Relaxed structures from a DFT study of these cases:
- the reaction MoO2Cl* + H2 → MoHOCl(OH)* on AlN(0001), with NH2 on three in four of the top Al atoms and NH3 on the rest, carrying the product of N-H* + MoO2Cl2 → N-MoO2Cl* + HCl
- the reaction MoO2Cl* + H2 → MoHO2* + HCl on AlN(0001), with NH2 on three in four of the top Al atoms and NH3 on the rest, carrying the product of N-H* + MoO2Cl2 → N-MoO2Cl* + HCl
- H2 adsorbed on AlN(0001), with NH2 on three in four of the top Al atoms and NH3 on the rest, carrying the product of N-H* + MoO2Cl2 → N-MoO2Cl* + HCl

They can include metastable forms and reference structures, such as a clean host or a free molecule. Learned potentials proposed many of the starting structures, and made any amorphous part.

A slab (Al48ClH37MoN60O2), relaxed in r2SCAN+rVV10 with the first 57 atoms held:
149
Lattice="10.7517 0 0 -5.3759 9.3113 0 0 0 30" pbc="T T F"
H 1.787 0.009 6
H -0.886 1.552 6
H 1.786 3.095 6
H 7.163 3.113 6
H 4.49 4.656 6
H 1.787 6.216 6
H 7.163 6.199 6
H -0.885 7.759 6
H 1.787 9.303 6
N 7.169 0.002 7.022
N 4.48 1.552 7.023
N 9.854 1.552 7.022
N 1.793 3.106 7.022
N 7.169 3.103 7.022
N -0.896 4.656 7.023
N 4.478 4.656 7.022
N -3.583 6.209 7.023
N 1.793 6.206 7.022
N -0.897 7.76 7.023
N 4.48 7.759 7.023
N -3.583 9.31 7.023
Al 3.621 0.063 7.587
Al 0.896 1.552 7.617
Al 6.199 1.552 7.587
Al 3.62 3.04 7.587
Al -1.755 3.167 7.587
Al 0.823 4.656 7.587
Al 6.272 4.656 7.617
Al -1.755 6.144 7.587
Al 3.62 6.271 7.587
Al 0.896 7.76 7.617
Al 6.199 7.759 7.587
Al 3.621 9.248 7.587
N 3.584 0 9.482
N 8.96 0 9.482
N 0.896 1.552 9.482
N 6.272 1.552 9.482
N -1.792 3.104 9.482
N 3.584 3.104 9.482
N 0.896 4.656 9.482
N 6.272 4.656 9.482
N -1.792 6.208 9.482
N 3.584 6.208 9.482
N -4.48 7.759 9.482
N 0.896 7.759 9.482
Al 1.792 0 10.07
Al 7.168 0 10.07
Al -0.896 1.552 10.07
Al 4.48 1.552 10.07
Al 1.792 3.104 10.07
Al 7.168 3.104 10.07
Al -0.896 4.656 10.07
Al 4.48 4.656 10.07
Al -3.584 6.208 10.07
Al 1.792 6.208 10.07
Al -0.896 7.759 10.07
Al 4.48 7.759 10.07
N 1.791 0.005 11.946
N 7.167 0 11.947
N 1.793 3.101 11.95
N 7.161 6.204 11.947
N -0.89 7.758 11.944
N -0.892 1.547 11.954
N 4.482 1.554 11.961
N 7.162 3.106 11.951
N -0.897 4.651 11.95
N 4.483 4.656 11.951
N 1.792 6.212 11.959
N 4.48 7.764 11.956
Al -1.798 6.208 12.549
Al 8.952 0.003 12.579
Al 6.282 1.55 12.575
Al 0.899 1.552 12.583
Al 3.583 3.11 12.57
Al 8.953 3.094 12.562
Al 0.895 4.649 12.553
Al 6.271 4.654 12.588
Al 3.595 6.208 12.558
Al -4.475 7.763 12.563
Al 0.895 7.773 12.572
Al -1.794 9.305 12.554
N 8.952 3.092 14.435
N 0.891 4.655 14.442
N -1.8 6.202 14.417
N 3.592 6.209 14.446
N -4.475 7.769 14.44
N -1.787 9.298 14.428
N 6.282 1.542 14.46
N 0.908 1.559 14.458
N 3.583 3.11 14.46
N 6.264 4.656 14.467
N 0.899 7.769 14.453
N 3.569 9.307 14.466
Al 4.484 1.544 14.97
Al -0.918 4.646 14.979
Al 1.786 6.21 14.954
Al 4.486 7.766 15.012
Al 1.805 0.007 15.073
Al 7.169 0.003 15.143
Al -0.892 1.549 15.078
Al 1.786 3.104 15.093
Al 7.17 3.104 15.103
Al 4.483 4.65 15.097
Al -3.584 6.211 15.067
Al -0.903 7.741 15.054
N 1.935 0.128 16.922
N -0.772 1.447 16.891
N 4.445 1.436 16.893
N 1.676 3.181 16.941
N 7.21 3.235 16.932
N -0.94 4.651 16.91
N 4.385 4.769 16.949
N 1.937 6.238 16.877
N 7.088 6.234 16.918
N -0.781 7.574 16.887
N 4.672 7.844 16.933
N 1.753 9.228 17.012
H 2.839 5.761 17.119
H 4.798 8.861 17.123
H 5.217 0.847 17.218
H 3.531 0.985 17.155
H -1.818 4.201 17.221
H -0.913 5.643 17.215
H 2.008 7.225 17.163
H 5.556 7.341 17.159
H 0.09 7.99 17.203
H 1.084 0.53 17.308
H -0.125 2.097 17.321
H -0.136 4.115 17.262
H 7.153 5.284 17.275
H 1.875 2.319 17.436
H 4.545 2.32 17.375
H 6.35 3.545 17.367
H 2.158 3.907 17.447
H 5.103 5.301 17.429
H 1.189 5.856 17.444
H -2.922 6.724 17.4
H 9.181 1.411 17.511
H 7.589 2.515 17.536
H -1.466 7.979 17.51
H -3.315 8.587 17.452
H 4.056 4.061 17.585
H 3.977 7.546 17.622
Mo 1.96 9.259 18.797
O 8.204 1.38 19.217
O 2.867 7.837 19.199
H -0.137 0.543 19.756
Cl -0.126 9.269 19.803
H 0.529 0.229 19.867

A slab (Al48ClH37MoN60O2), relaxed in r2SCAN+rVV10 with the first 57 atoms held:
149
Lattice="10.7517 0 0 -5.3759 9.3113 0 0 0 30" pbc="T T F"
H 1.787 0.009 6
H -0.886 1.552 6
H 1.786 3.095 6
H 7.163 3.113 6
H 4.49 4.656 6
H 1.787 6.216 6
H 7.163 6.199 6
H -0.885 7.759 6
H 1.787 9.303 6
N 7.169 0.002 7.022
N 4.48 1.552 7.023
N 9.854 1.552 7.022
N 1.793 3.106 7.022
N 7.169 3.103 7.022
N -0.896 4.656 7.023
N 4.478 4.656 7.022
N -3.583 6.209 7.023
N 1.793 6.206 7.022
N -0.897 7.76 7.023
N 4.48 7.759 7.023
N -3.583 9.31 7.023
Al 3.621 0.063 7.587
Al 0.896 1.552 7.617
Al 6.199 1.552 7.587
Al 3.62 3.04 7.587
Al -1.755 3.167 7.587
Al 0.823 4.656 7.587
Al 6.272 4.656 7.617
Al -1.755 6.144 7.587
Al 3.62 6.271 7.587
Al 0.896 7.76 7.617
Al 6.199 7.759 7.587
Al 3.621 9.248 7.587
N 3.584 0 9.482
N 8.96 0 9.482
N 0.896 1.552 9.482
N 6.272 1.552 9.482
N -1.792 3.104 9.482
N 3.584 3.104 9.482
N 0.896 4.656 9.482
N 6.272 4.656 9.482
N -1.792 6.208 9.482
N 3.584 6.208 9.482
N -4.48 7.759 9.482
N 0.896 7.759 9.482
Al 1.792 0 10.07
Al 7.168 0 10.07
Al -0.896 1.552 10.07
Al 4.48 1.552 10.07
Al 1.792 3.104 10.07
Al 7.168 3.104 10.07
Al -0.896 4.656 10.07
Al 4.48 4.656 10.07
Al -3.584 6.208 10.07
Al 1.792 6.208 10.07
Al -0.896 7.759 10.07
Al 4.48 7.759 10.07
N 1.791 0.006 11.947
N 7.167 0.001 11.948
N 7.162 6.202 11.947
N -0.891 7.759 11.945
N -0.892 1.549 11.951
N 4.484 1.554 11.963
N 1.794 3.1 11.951
N 7.162 3.104 11.953
N -0.898 4.651 11.952
N 4.483 4.654 11.951
N 1.791 6.213 11.959
N 4.48 7.764 11.954
Al 0.894 4.648 12.549
Al 8.953 0.005 12.573
Al 6.281 1.548 12.583
Al 0.897 1.553 12.583
Al 3.584 3.107 12.575
Al 8.953 3.094 12.564
Al 6.271 4.654 12.586
Al -1.797 6.21 12.55
Al 3.594 6.207 12.553
Al -4.473 7.762 12.557
Al 0.894 7.774 12.573
Al -1.793 9.307 12.558
N 8.952 3.093 14.438
N 0.889 4.653 14.436
N -1.798 6.206 14.422
N 3.59 6.209 14.441
N -4.474 7.766 14.431
N -1.789 9.299 14.433
N 6.283 1.537 14.476
N 0.903 1.56 14.459
N 3.585 3.106 14.468
N 6.262 4.657 14.465
N 0.898 7.77 14.454
N 3.574 9.309 14.456
Al 1.782 6.207 14.941
Al 4.486 1.538 14.997
Al -0.918 4.649 14.979
Al 4.489 7.768 14.992
Al 1.8 0.005 15.066
Al -0.894 1.548 15.083
Al 1.783 3.105 15.093
Al 7.17 3.107 15.103
Al 4.481 4.652 15.093
Al -3.584 6.212 15.065
Al -0.902 7.746 15.064
Al 1.803 9.308 15.15
N 1.888 0.132 16.914
N -0.803 1.434 16.905
N 4.366 1.439 16.914
N 1.652 3.193 16.939
N 7.199 3.259 16.927
N -0.941 4.666 16.909
N 4.368 4.797 16.95
N 1.918 6.231 16.863
N 7.085 6.253 16.918
N -0.782 7.597 16.901
N 4.671 7.834 16.92
N 1.856 9.17 17.013
H 3.411 1.038 17.123
H 2.823 5.754 17.104
H 1.973 7.226 17.135
H 5.568 7.351 17.148
H 4.741 8.85 17.138
H -1.82 4.225 17.226
H -0.911 5.658 17.214
H 0.087 8.023 17.215
H 1.022 0.525 17.277
H -0.137 4.128 17.262
H 7.148 5.3 17.274
H 5.03 0.811 17.372
H -0.205 2.104 17.372
H 1.803 2.323 17.437
H 4.47 2.319 17.402
H 6.331 3.548 17.359
H 2.167 3.893 17.45
H 5.106 5.318 17.412
H 1.17 5.843 17.424
H -2.911 6.734 17.386
H 9.116 1.366 17.475
H 3.967 7.458 17.545
H -1.465 8.005 17.526
H -3.336 8.608 17.463
H 7.601 2.571 17.552
H 4.087 4.064 17.581
Mo 7.178 0.07 18.797
O 5.517 0.237 19.237
O 8.045 1.509 19.204
H -0.611 2.795 19.738
H 0.056 3.128 19.744
Cl 2.763 7.5 19.774

A slab (Al48ClH35MoN60O2), relaxed in r2SCAN+rVV10 with the first 57 atoms held:
147
Lattice="10.7517 0 0 -5.3759 9.3113 0 0 0 30" pbc="T T F"
H 1.787 0.009 6
H -0.886 1.552 6
H 1.786 3.095 6
H 7.163 3.113 6
H 4.49 4.656 6
H 1.787 6.216 6
H 7.163 6.199 6
H -0.885 7.759 6
H 1.787 9.303 6
N 7.169 0.002 7.022
N 4.48 1.552 7.023
N 9.854 1.552 7.022
N 1.793 3.106 7.022
N 7.169 3.103 7.022
N -0.896 4.656 7.023
N 4.478 4.656 7.022
N -3.583 6.209 7.023
N 1.793 6.206 7.022
N -0.897 7.76 7.023
N 4.48 7.759 7.023
N -3.583 9.31 7.023
Al 3.621 0.063 7.587
Al 0.896 1.552 7.617
Al 6.199 1.552 7.587
Al 3.62 3.04 7.587
Al -1.755 3.167 7.587
Al 0.823 4.656 7.587
Al 6.272 4.656 7.617
Al -1.755 6.144 7.587
Al 3.62 6.271 7.587
Al 0.896 7.76 7.617
Al 6.199 7.759 7.587
Al 3.621 9.248 7.587
N 3.584 0 9.482
N 8.96 0 9.482
N 0.896 1.552 9.482
N 6.272 1.552 9.482
N -1.792 3.104 9.482
N 3.584 3.104 9.482
N 0.896 4.656 9.482
N 6.272 4.656 9.482
N -1.792 6.208 9.482
N 3.584 6.208 9.482
N -4.48 7.759 9.482
N 0.896 7.759 9.482
Al 1.792 0 10.07
Al 7.168 0 10.07
Al -0.896 1.552 10.07
Al 4.48 1.552 10.07
Al 1.792 3.104 10.07
Al 7.168 3.104 10.07
Al -0.896 4.656 10.07
Al 4.48 4.656 10.07
Al -3.584 6.208 10.07
Al 1.792 6.208 10.07
Al -0.896 7.759 10.07
Al 4.48 7.759 10.07
N 7.165 0.001 11.944
N -0.89 1.549 11.948
N 4.483 4.654 11.95
N 7.161 6.207 11.948
N -0.894 7.757 11.948
N 1.795 0.006 11.951
N 4.483 1.551 11.965
N 1.794 3.099 11.95
N 7.162 3.107 11.951
N -0.899 4.652 11.952
N 1.79 6.213 11.956
N 4.483 7.764 11.955
Al 0.896 4.648 12.546
Al 8.952 0.005 12.564
Al 0.898 1.551 12.585
Al 6.281 1.55 12.577
Al 3.584 3.106 12.572
Al 8.954 3.092 12.557
Al 6.271 4.658 12.583
Al -1.8 6.208 12.558
Al 3.593 6.207 12.55
Al -4.472 7.768 12.57
Al 0.892 7.773 12.569
Al -1.792 9.304 12.572
N 8.944 0.002 14.442
N 8.952 3.086 14.43
N 0.893 4.652 14.431
N -1.805 6.195 14.433
N 3.586 6.211 14.435
N 0.899 7.769 14.447
N 6.287 1.546 14.466
N 0.9 1.558 14.46
N 3.587 3.103 14.462
N 6.263 4.664 14.458
N -4.475 7.781 14.452
N -1.777 9.293 14.457
Al 1.78 6.207 14.95
Al 4.488 1.535 14.988
Al -0.913 4.639 14.967
Al 4.479 7.772 14.981
Al 1.812 0.02 15.104
Al 9.857 1.544 15.075
Al 1.788 3.103 15.088
Al 7.17 3.119 15.087
Al 4.478 4.657 15.088
Al 7.158 6.214 15.081
Al -0.89 7.727 15.085
Al 1.796 9.31 15.123
N 1.969 0.125 16.926
N 9.936 1.405 16.903
N 4.565 1.677 16.916
N 1.68 3.172 16.94
N 7.138 3.292 16.904
N -0.901 4.577 16.896
N 4.34 4.836 16.94
N 1.901 6.214 16.868
N 7.026 6.36 16.919
N -0.802 7.486 16.902
N 4.574 7.9 16.905
N 1.82 9.208 16.983
H 5.375 2.29 17.115
H 2.819 5.754 17.12
H 4.673 8.937 17.083
H -0.077 4.031 17.204
H -1.77 4.118 17.206
H -0.855 5.553 17.231
H 1.89 7.203 17.152
H -3.512 7.299 17.244
H 5.415 7.398 17.216
H 3.708 2.112 17.251
H 6.548 3.994 17.323
H 5.097 5.421 17.294
H -0.136 1.989 17.37
H 1.773 2.249 17.357
H 1.153 5.784 17.396
H -1.669 7.365 17.405
H -2.587 9.15 17.438
H 4.715 0.85 17.506
H 9.093 1.45 17.464
H 2.244 3.813 17.48
H 3.813 7.59 17.5
H -0.22 8.082 17.475
H 1.201 0.266 17.565
H 7.474 2.678 17.639
H 4.297 4.048 17.568
H 7.45 5.7 17.555
Mo 7.086 0.1 18.751
O 5.39 0.15 19.131
O 7.851 1.595 19.169
Cl 2.754 7.593 19.76

A slab (Al48H36MoN60O2), relaxed in r2SCAN+rVV10 with the first 57 atoms held:
147
Lattice="10.7517 0 0 -5.3759 9.3113 0 0 0 30" pbc="T T F"
H 1.787 0.009 6
H -0.886 1.552 6
H 1.786 3.095 6
H 7.163 3.113 6
H 4.49 4.656 6
H 1.787 6.216 6
H 7.163 6.199 6
H -0.885 7.759 6
H 1.787 9.303 6
N 7.169 0.002 7.022
N 4.48 1.552 7.023
N 9.854 1.552 7.022
N 1.793 3.106 7.022
N 7.169 3.103 7.022
N -0.896 4.656 7.023
N 4.478 4.656 7.022
N -3.583 6.209 7.023
N 1.793 6.206 7.022
N -0.897 7.76 7.023
N 4.48 7.759 7.023
N -3.583 9.31 7.023
Al 3.621 0.063 7.587
Al 0.896 1.552 7.617
Al 6.199 1.552 7.587
Al 3.62 3.04 7.587
Al -1.755 3.167 7.587
Al 0.823 4.656 7.587
Al 6.272 4.656 7.617
Al -1.755 6.144 7.587
Al 3.62 6.271 7.587
Al 0.896 7.76 7.617
Al 6.199 7.759 7.587
Al 3.621 9.248 7.587
N 3.584 0 9.482
N 8.96 0 9.482
N 0.896 1.552 9.482
N 6.272 1.552 9.482
N -1.792 3.104 9.482
N 3.584 3.104 9.482
N 0.896 4.656 9.482
N 6.272 4.656 9.482
N -1.792 6.208 9.482
N 3.584 6.208 9.482
N -4.48 7.759 9.482
N 0.896 7.759 9.482
Al 1.792 0 10.07
Al 7.168 0 10.07
Al -0.896 1.552 10.07
Al 4.48 1.552 10.07
Al 1.792 3.104 10.07
Al 7.168 3.104 10.07
Al -0.896 4.656 10.07
Al 4.48 4.656 10.07
Al -3.584 6.208 10.07
Al 1.792 6.208 10.07
Al -0.896 7.759 10.07
Al 4.48 7.759 10.07
N 1.793 0.004 11.948
N 7.165 0.001 11.947
N -0.89 1.548 11.949
N 1.792 3.101 11.948
N 4.484 4.655 11.949
N 7.16 6.203 11.948
N -0.893 7.757 11.948
N 4.483 1.551 11.963
N 7.164 3.105 11.95
N -0.899 4.653 11.951
N 1.792 6.215 11.957
N 4.481 7.764 11.96
Al 0.895 4.652 12.545
Al 8.952 0.008 12.572
Al 0.898 1.551 12.582
Al 6.282 1.551 12.577
Al 3.582 3.109 12.565
Al 8.956 3.093 12.56
Al 6.271 4.653 12.587
Al -1.801 6.208 12.558
Al 3.592 6.204 12.554
Al -4.47 7.763 12.565
Al 0.892 7.774 12.574
Al -1.794 9.303 12.566
N 8.961 3.088 14.431
N 0.893 4.661 14.43
N -1.81 6.198 14.432
N 3.589 6.205 14.444
N -4.471 7.771 14.447
N -1.786 9.294 14.445
N 8.943 0.001 14.455
N 6.285 1.546 14.466
N 0.908 1.557 14.455
N 3.581 3.107 14.45
N 6.261 4.651 14.464
N 0.896 7.77 14.455
Al 4.489 1.539 14.972
Al -0.913 4.645 14.969
Al 1.782 6.212 14.956
Al 4.49 7.771 14.969
Al 1.804 0.01 15.094
Al 7.164 0.002 15.141
Al -0.889 1.54 15.088
Al 1.785 3.106 15.073
Al 7.178 3.112 15.098
Al 4.479 4.642 15.093
Al 7.154 6.208 15.089
Al -0.9 7.734 15.078
N 1.892 0.113 16.938
N -0.769 1.451 16.892
N 4.359 1.596 16.883
N 1.668 3.213 16.925
N 7.343 3.209 16.927
N -0.891 4.621 16.895
N 1.908 6.21 16.893
N 7.023 6.219 16.914
N -0.858 7.51 16.897
N 4.47 7.82 16.91
N 4.449 4.797 16.956
N 1.791 9.162 17
H 3.462 1.13 17.121
H 2.835 5.811 17.144
H 4.276 2.566 17.163
H -0.069 4.074 17.203
H -1.768 4.176 17.22
H 5.357 5.181 17.237
H -0.839 5.603 17.21
H 1.837 7.184 17.223
H 3.616 8.301 17.221
H 5.25 8.389 17.234
H 7.937 2.472 17.294
H 4.539 6.894 17.332
H 1.084 0.476 17.431
H -0.205 2.122 17.391
H 1.784 2.317 17.385
H 2.269 3.853 17.421
H 1.192 5.703 17.397
H -1.732 7.305 17.363
H 5.091 1.217 17.494
H 6.536 3.252 17.536
H 7.34 5.427 17.457
H -3.761 7.05 17.482
H -0.284 8.092 17.49
H -2.931 8.827 17.533
H 9.35 1.047 17.567
H 4.15 4.189 17.704
Mo 7.112 0.119 18.78
O 5.877 1.27 19.186
O 8.695 0.479 19.371
H 1.282 7.863 19.384

A slab (Al48H36MoN60O2), relaxed in r2SCAN+rVV10 with the first 57 atoms held:
147
Lattice="10.7517 0 0 -5.3759 9.3113 0 0 0 30" pbc="T T F"
H 1.787 0.009 6
H -0.886 1.552 6
H 1.786 3.095 6
H 7.163 3.113 6
H 4.49 4.656 6
H 1.787 6.216 6
H 7.163 6.199 6
H -0.885 7.759 6
H 1.787 9.303 6
N 7.169 0.002 7.022
N 4.48 1.552 7.023
N 9.854 1.552 7.022
N 1.793 3.106 7.022
N 7.169 3.103 7.022
N -0.896 4.656 7.023
N 4.478 4.656 7.022
N -3.583 6.209 7.023
N 1.793 6.206 7.022
N -0.897 7.76 7.023
N 4.48 7.759 7.023
N -3.583 9.31 7.023
Al 3.621 0.063 7.587
Al 0.896 1.552 7.617
Al 6.199 1.552 7.587
Al 3.62 3.04 7.587
Al -1.755 3.167 7.587
Al 0.823 4.656 7.587
Al 6.272 4.656 7.617
Al -1.755 6.144 7.587
Al 3.62 6.271 7.587
Al 0.896 7.76 7.617
Al 6.199 7.759 7.587
Al 3.621 9.248 7.587
N 3.584 0 9.482
N 8.96 0 9.482
N 0.896 1.552 9.482
N 6.272 1.552 9.482
N -1.792 3.104 9.482
N 3.584 3.104 9.482
N 0.896 4.656 9.482
N 6.272 4.656 9.482
N -1.792 6.208 9.482
N 3.584 6.208 9.482
N -4.48 7.759 9.482
N 0.896 7.759 9.482
Al 1.792 0 10.07
Al 7.168 0 10.07
Al -0.896 1.552 10.07
Al 4.48 1.552 10.07
Al 1.792 3.104 10.07
Al 7.168 3.104 10.07
Al -0.896 4.656 10.07
Al 4.48 4.656 10.07
Al -3.584 6.208 10.07
Al 1.792 6.208 10.07
Al -0.896 7.759 10.07
Al 4.48 7.759 10.07
N 7.165 0 11.944
N -0.889 1.549 11.947
N 7.162 3.108 11.949
N 7.161 6.207 11.949
N -0.894 7.756 11.948
N 1.795 0.006 11.951
N 4.482 1.55 11.964
N 1.794 3.1 11.951
N -0.898 4.652 11.954
N 4.483 4.654 11.951
N 1.791 6.212 11.955
N 4.483 7.763 11.954
Al 0.897 4.649 12.55
Al 8.954 0.005 12.561
Al 0.898 1.551 12.585
Al 6.28 1.552 12.572
Al 3.584 3.106 12.572
Al 8.954 3.093 12.557
Al 6.271 4.658 12.583
Al -1.801 6.208 12.561
Al 3.592 6.208 12.553
Al -4.472 7.767 12.572
Al 0.892 7.77 12.568
Al -1.792 9.303 12.572
N 8.947 0.003 14.435
N 8.951 3.086 14.43
N 0.894 4.654 14.437
N -1.806 6.194 14.437
N 3.585 6.213 14.439
N 0.898 7.766 14.443
N 6.285 1.549 14.458
N 0.902 1.558 14.46
N 3.587 3.103 14.462
N 6.263 4.663 14.459
N -4.476 7.781 14.455
N -1.776 9.292 14.457
Al 4.488 1.534 14.987
Al -0.913 4.638 14.968
Al 1.781 6.211 14.962
Al 4.478 7.775 14.984
Al 1.813 0.02 15.106
Al 7.171 0.001 15.105
Al 9.857 1.544 15.073
Al 1.79 3.103 15.089
Al 7.169 3.117 15.088
Al 4.478 4.657 15.085
Al 7.156 6.213 15.083
Al -0.887 7.727 15.089
N 1.973 0.123 16.927
N -0.8 1.406 16.899
N 4.57 1.662 16.917
N 1.687 3.174 16.942
N 7.129 3.276 16.908
N -0.899 4.567 16.898
N 4.34 4.835 16.938
N 1.9 6.208 16.891
N 7.011 6.355 16.924
N -0.813 7.474 16.904
N 4.557 7.916 16.913
N 1.813 9.224 16.951
H 5.387 2.268 17.117
H 2.826 5.754 17.13
H 4.693 8.955 17.074
H -0.072 4.023 17.202
H -1.762 4.104 17.213
H -0.855 5.543 17.232
H 1.865 7.187 17.203
H -3.54 7.299 17.245
H 3.717 2.095 17.262
H 6.566 3.994 17.336
H 5.108 5.413 17.279
H 5.365 7.383 17.253
H -0.111 1.985 17.359
H 1.784 2.249 17.354
H 1.159 5.74 17.395
H -1.691 7.326 17.381
H -2.585 9.131 17.435
H 4.716 0.824 17.49
H 9.121 1.446 17.48
H 2.27 3.807 17.471
H 4.321 4.033 17.55
H 3.752 7.673 17.478
H -0.256 8.063 17.511
H 1.208 0.268 17.569
H 7.495 2.674 17.639
H 7.451 5.705 17.559
Mo 7.081 0.13 18.715
O 5.396 0.089 19.161
O 7.922 1.571 19.194
H 2.523 8.018 19.318

A slab (Al48ClH37MoN60O2), relaxed in r2SCAN+rVV10 with the first 57 atoms held:
149
Lattice="10.7517 0 0 -5.3759 9.3113 0 0 0 30" pbc="T T F"
H 1.787 0.009 6
H -0.886 1.552 6
H 1.786 3.095 6
H 7.163 3.113 6
H 4.49 4.656 6
H 1.787 6.216 6
H 7.163 6.199 6
H -0.885 7.759 6
H 1.787 9.303 6
N 7.169 0.002 7.022
N 4.48 1.552 7.023
N 9.854 1.552 7.022
N 1.793 3.106 7.022
N 7.169 3.103 7.022
N -0.896 4.656 7.023
N 4.478 4.656 7.022
N -3.583 6.209 7.023
N 1.793 6.206 7.022
N -0.897 7.76 7.023
N 4.48 7.759 7.023
N -3.583 9.31 7.023
Al 3.621 0.063 7.587
Al 0.896 1.552 7.617
Al 6.199 1.552 7.587
Al 3.62 3.04 7.587
Al -1.755 3.167 7.587
Al 0.823 4.656 7.587
Al 6.272 4.656 7.617
Al -1.755 6.144 7.587
Al 3.62 6.271 7.587
Al 0.896 7.76 7.617
Al 6.199 7.759 7.587
Al 3.621 9.248 7.587
N 3.584 0 9.482
N 8.96 0 9.482
N 0.896 1.552 9.482
N 6.272 1.552 9.482
N -1.792 3.104 9.482
N 3.584 3.104 9.482
N 0.896 4.656 9.482
N 6.272 4.656 9.482
N -1.792 6.208 9.482
N 3.584 6.208 9.482
N -4.48 7.759 9.482
N 0.896 7.759 9.482
Al 1.792 0 10.07
Al 7.168 0 10.07
Al -0.896 1.552 10.07
Al 4.48 1.552 10.07
Al 1.792 3.104 10.07
Al 7.168 3.104 10.07
Al -0.896 4.656 10.07
Al 4.48 4.656 10.07
Al -3.584 6.208 10.07
Al 1.792 6.208 10.07
Al -0.896 7.759 10.07
Al 4.48 7.759 10.07
N 1.793 0.005 11.95
N 7.166 -0.001 11.945
N 1.793 3.101 11.949
N 7.163 3.108 11.948
N 7.16 6.208 11.949
N -0.893 7.756 11.948
N -0.891 1.547 11.95
N 4.482 1.551 11.963
N -0.897 4.651 11.952
N 4.484 4.655 11.95
N 1.791 6.213 11.956
N 4.482 7.764 11.957
Al 8.951 0.003 12.572
Al 0.899 1.551 12.583
Al 6.283 1.551 12.57
Al 3.583 3.109 12.566
Al 8.954 3.092 12.558
Al 0.897 4.651 12.551
Al 6.273 4.657 12.584
Al -1.801 6.206 12.554
Al 3.593 6.208 12.555
Al -4.475 7.767 12.574
Al 0.894 7.771 12.573
Al -1.794 9.302 12.566
N 8.952 3.086 14.431
N 0.895 4.657 14.437
N -1.806 6.191 14.426
N 3.588 6.21 14.44
N -1.779 9.292 14.449
N 8.94 -0.001 14.455
N 6.286 1.548 14.454
N 0.905 1.56 14.455
N 3.586 3.107 14.455
N 6.269 4.661 14.46
N -4.478 7.78 14.458
N 0.897 7.769 14.453
Al 4.487 1.542 14.962
Al -0.911 4.638 14.968
Al 1.785 6.211 14.969
Al 4.475 7.768 15.004
Al 1.811 0.021 15.101
Al 7.165 0.004 15.127
Al -0.89 1.545 15.07
Al 1.792 3.105 15.089
Al 7.171 3.113 15.092
Al 4.484 4.654 15.085
Al 7.16 6.213 15.08
Al -0.898 7.722 15.069
N 1.996 0.139 16.921
N -0.773 1.408 16.888
N 4.602 1.61 16.895
N 1.695 3.178 16.941
N 7.134 3.244 16.917
N -0.888 4.57 16.899
N 4.362 4.801 16.937
N 1.946 6.209 16.888
N 7.056 6.345 16.92
N -0.761 7.503 16.884
N 4.593 7.885 16.925
N 1.742 9.252 16.991
H 5.431 2.189 17.123
H 2.859 5.727 17.12
H 4.731 8.919 17.081
H -0.052 4.036 17.199
H -1.742 4.097 17.222
H -0.853 5.544 17.233
H 1.987 7.185 17.202
H 5.441 7.376 17.209
H 4.765 0.697 17.314
H -0.067 1.98 17.331
H 3.755 1.983 17.313
H 5.11 5.383 17.31
H -3.452 7.27 17.258
H 1.807 2.253 17.35
H 6.572 3.951 17.364
H 1.207 5.788 17.436
H -0.009 7.99 17.35
H -2.568 9.11 17.412
H 9.167 1.464 17.49
H 2.275 3.816 17.467
H 4.322 3.991 17.537
H 7.476 5.665 17.538
H -1.539 7.45 17.522
H 1.23 0.241 17.57
H 7.513 2.629 17.631
H 3.87 7.628 17.6
Mo 7.287 0.021 18.767
O 8.079 1.507 19.172
O 2.854 7.947 19.222
Cl -0.206 9.246 19.731
H 0.713 5.272 19.8
H 1.161 5.867 19.813
